Relaxed crystal structures

Al4CO4 (Cmc21), relaxed in SCAN:
{"group": "Cmc2_1", "cell": {"a": 5.726, "b": 8.519, "c": 9.074}, "sites": [["Al", "4a", 0, 0.0619, 0], ["Al", "4a", 0, 0.3987, 0.0803], ["Al", "8b", 0.2287, 0.3358, 0.7905], ["C", "4a", 0, 0.1953, 0.1748], ["O", "4a", 0, 0.1952, 0.8447], ["O", "4a", 0, 0.4418, 0.701], ["O", "8b", 0.245, 0.065, 0.4661]]}

Na2BSO4F3 (P-1), relaxed in r2SCAN:
{"group": "P-1", "cell": {"a": 6.567, "b": 6.574, "c": 6.594, "alpha": 83.92, "beta": 66.82, "gamma": 83.27}, "sites": [["Na", "2i", 0.2386, 0.4155, 0.2644], ["Na", "2i", 0.2263, 0.8488, 0.8895], ["B", "2i", 0.3395, 0.8848, 0.3562], ["S", "2i", 0.269, 0.354, 0.775], ["O", "2i", 0.1487, 0.2022, 0.9467], ["O", "2i", 0.1437, 0.4504, 0.6462], ["O", "2i", 0.3501, 0.5031, 0.8702], ["O", "2i", 0.4745, 0.2391, 0.6042], ["F", "2i", 0.1778, 0.9196, 0.5633], ["F", "2i", 0.2593, 0.7812, 0.2316], ["F", "2i", 0.4103, 0.0737, 0.2405]]}
